Relaxed surfaces of Ga2BeO4 (R-3)

Miller indices refer to the conventional cell with roughly a = 13.4 Å, c = 8.9 Å. A slab's termination, or an adsorbate's site, needn't be the most stable one. Unless it was free, the lattice is the bulk crystal's, which may come from another functional.

A (0001) slab (36 Be, 72 Ga and 144 O atoms), relaxed in r2SCAN+rVV10 with the first 84 atoms held:
252
Lattice="13.4115 0 0 6.7057 11.6147 0 0 0 30.5764" pbc="T T F"
O 8.71 2.475 12.922
O 4.494 2.834 12.922
O 6.913 6.306 12.922
Ga 2.7 0.197 13.055
Ga 5.592 1.329 13.084
Ga 11.891 2.24 13.055
O 11.283 3.963 13.056
Ga 9.464 4.178 13.084
Be 12.244 5.288 13.06
Ga 5.061 6.107 13.084
O 15.567 6.403 13.062
O 11.173 6.547 13.062
O 17.749 7.789 13.056
Be 16.121 7.96 13.06
Ga 5.526 9.178 13.055
Be 11.869 9.981 13.06
O 13.495 10.28 13.062
O 11.203 11.476 13.056
O 13.714 2.361 13.175
O 8.599 10.172 13.175
O 17.921 10.696 13.175
O 13.109 5.382 14.425
O 15.608 8.661 14.425
O 11.518 9.186 14.425
O 2.238 1.196 14.538
O 11.256 1.34 14.538
Ga 8.351 1.636 14.517
Be 14.579 2.455 14.54
Ga 3.947 3.565 14.517
O 15.54 3.78 14.544
Ga 14.932 5.503 14.545
Ga 7.819 6.414 14.517
Ga 10.711 7.546 14.545
O 8.915 7.881 14.544
O 6.623 9.078 14.538
Be 8.248 9.376 14.54
Ga 14.591 10.18 14.545
Be 17.407 11.398 14.54
O 15.78 11.568 14.544
O 6.498 1.437 14.678
O 8.917 4.909 14.678
O 4.701 5.268 14.678
O 13.619 2.434 15.898
O 8.71 10.218 15.898
O 17.905 10.577 15.898
O 4.577 0.092 16.032
Be 5.538 1.417 16.036
O 8.861 2.531 16.038
O 4.468 2.675 16.038
O 11.043 3.918 16.032
Be 9.415 4.088 16.036
Ga 12.232 5.306 16.031
Be 5.163 6.11 16.036
O 6.789 6.408 16.038
O 4.497 7.605 16.032
Ga 16.112 7.94 16.031
Ga 11.891 9.983 16.031
Ga 2.759 0.307 16.06
Ga 11.766 2.236 16.06
Ga 5.592 9.072 16.06
O 15.305 6.3 16.151
O 11.215 6.825 16.151
O 13.714 10.104 16.151
O 6.403 1.51 17.401
O 8.902 4.79 17.401
O 4.812 5.314 17.401
Ga 8.226 1.632 17.521
Ga 14.525 2.542 17.493
Ga 4.005 3.675 17.521
O 15.62 4.01 17.521
O 13.328 5.207 17.515
Be 14.954 5.505 17.516
Ga 7.885 6.309 17.521
Be 10.702 7.527 17.516
O 9.074 7.697 17.521
O 15.65 8.939 17.515
O 11.256 9.083 17.515
Ga 8.351 9.379 17.493
Be 14.579 10.198 17.516
Ga 17.359 11.308 17.493
O 15.54 11.523 17.521
O 2.212 1.038 17.654
O 11.407 1.397 17.654
O 6.498 9.18 17.654
O 11.228 4.603 7.048
O 17.223 7.422 7.048
O 11.784 11.204 7.048
O 13.223 2.488 7.072
O 18.057 10.208 7.072
O 8.955 10.534 7.072
O 14.509 6.357 7.19
O 11.663 7.486 7.19
O 14.063 9.386 7.19
O 4.293 1.959 7.341
O 9.568 2.738 7.341
Ga 12.599 5.923 7.314
O 6.256 6.917 7.341
Ga 15.393 7.95 7.314
Ga 12.242 9.356 7.314
Be 5.569 1.028 7.408
Be 9.737 4.309 7.408
Be 4.812 6.278 7.408
Ga 3.29 0.294 7.526
Ga 11.512 2.702 7.526
Ga 5.315 8.619 7.526
O 6.642 1.526 8.4
O 15.531 3.942 8.367
O 8.769 4.989 8.4
O 4.706 5.099 8.4
O 9.06 7.808 8.367
O 15.644 11.479 8.367
Ga 8.534 1.633 8.48
Ga 14.341 2.485 8.477
Ga 3.853 3.407 8.48
Ga 7.73 6.574 8.48
Ga 8.393 9.567 8.477
Ga 17.5 11.177 8.477
Be 14.845 5.412 8.573
Be 10.676 7.667 8.573
Be 14.713 10.15 8.573
O 2.194 1.141 8.827
O 11.326 1.329 8.827
O 13.294 5.099 8.821
O 15.76 8.964 8.821
O 6.597 9.144 8.827
O 11.18 9.167 8.821
O 4.381 0.2 9.939
O 11.048 3.695 9.939
O 15.482 6.289 9.916
O 11.117 6.676 9.916
O 4.688 7.72 9.939
O 13.635 10.264 9.916
Ga 5.682 1.548 10.027
Ga 9.23 4.147 10.027
Ga 5.205 5.92 10.027
Be 2.673 0.305 10.126
Be 11.811 2.162 10.126
O 13.42 2.527 10.119
Be 5.633 9.148 10.126
O 8.889 10.344 10.119
O 17.924 10.359 10.119
O 8.536 2.455 10.151
O 4.563 2.995 10.151
Ga 12.158 5.134 10.202
O 7.018 6.165 10.151
Ga 16.298 7.962 10.202
Ga 11.778 10.134 10.202
O 8.919 0.131 11.515
O 2.222 0.967 11.49
O 11.463 1.441 11.49
Be 8.266 1.636 11.544
Ga 14.564 2.449 11.548
Be 3.99 3.638 11.544
O 2.36 3.825 11.515
Ga 15.029 5.503 11.525
Be 7.861 6.341 11.544
Ga 10.663 7.462 11.525
O 8.838 7.658 11.515
O 6.432 9.207 11.49
Ga 8.25 9.392 11.548
Ga 14.542 10.264 11.525
Ga 17.42 11.389 11.548
O 6.64 1.349 11.572
O 8.923 5.076 11.572
O 4.554 5.19 11.572
O 13.174 5.302 11.725
O 15.644 8.759 11.725
O 11.416 9.169 11.725
O 15.407 6.317 18.852
O 11.179 6.728 18.852
O 13.648 10.184 18.852
Be 2.716 0.234 19.032
Ga 5.553 1.423 19.028
Be 11.851 2.235 19.032
O 13.477 2.523 19.004
Ga 9.403 4.097 19.028
Ga 5.162 6.094 19.028
Be 5.55 9.146 19.032
O 8.858 10.297 19.004
O 17.9 10.41 19.004
O 4.346 0.046 19.062
O 8.654 2.431 19.087
O 4.484 2.905 19.087
O 11.198 3.74 19.062
Ga 12.281 5.222 19.051
O 6.98 6.279 19.087
O 4.573 7.828 19.062
Ga 16.16 8.024 19.051
Ga 11.794 9.983 19.051
O 2.142 0.877 20.425
O 11.581 1.417 20.425
Ga 15.044 5.353 20.374
Ga 10.525 7.524 20.374
O 6.394 9.321 20.425
Ga 14.665 10.353 20.374
O 6.697 1.345 20.458
Be 8.306 1.709 20.45
Ga 14.435 2.324 20.549
Be 4.033 3.567 20.45
O 4.522 5.143 20.458
O 8.898 5.127 20.458
Be 7.778 6.338 20.45
Ga 8.206 9.567 20.549
Ga 17.593 11.339 20.549
O 9.069 0.177 20.638
O 2.324 3.672 20.638
O 8.723 7.766 20.638
O 13.188 5.223 20.661
O 15.706 8.81 20.661
O 11.34 9.197 20.661
O 8.791 2.543 21.749
O 4.512 2.73 21.749
O 6.814 6.342 21.749
O 15.643 6.32 21.756
O 11.063 6.523 21.756
O 13.529 10.387 21.756
Be 12.11 5.336 22.003
Be 16.147 7.82 22.003
Be 11.977 10.074 22.003
Ga 2.853 0.464 22.097
Ga 5.776 1.386 22.099
Ga 11.583 2.239 22.097
Ga 9.323 4.309 22.099
Ga 5.018 5.919 22.099
Ga 5.681 8.912 22.097
O 13.475 2.345 22.176
O 11.179 4.007 22.209
O 17.763 7.678 22.209
O 8.705 10.387 22.176
O 18.054 10.497 22.176
O 11.292 11.544 22.209
Ga 8.605 1.169 23.05
Ga 3.416 3.578 23.05
Ga 8.096 6.867 23.05
O 10.549 1.133 23.236
O 2.412 1.912 23.236
Be 14.548 2.843 23.168
O 7.156 8.569 23.236
Be 8.6 9.209 23.168
Be 17.086 11.177 23.168
Ga 14.581 6.13 23.262
Ga 11.43 7.537 23.262
Ga 14.223 9.563 23.262
O 12.76 6.1 23.386
O 15.16 8.001 23.386
O 12.314 9.129 23.386
O 6.894 1.384 23.504
O 15.039 4.282 23.528
O 4.457 4.953 23.504
O 8.766 5.279 23.504
O 9.6 8.064 23.528
O 15.595 10.883 23.528
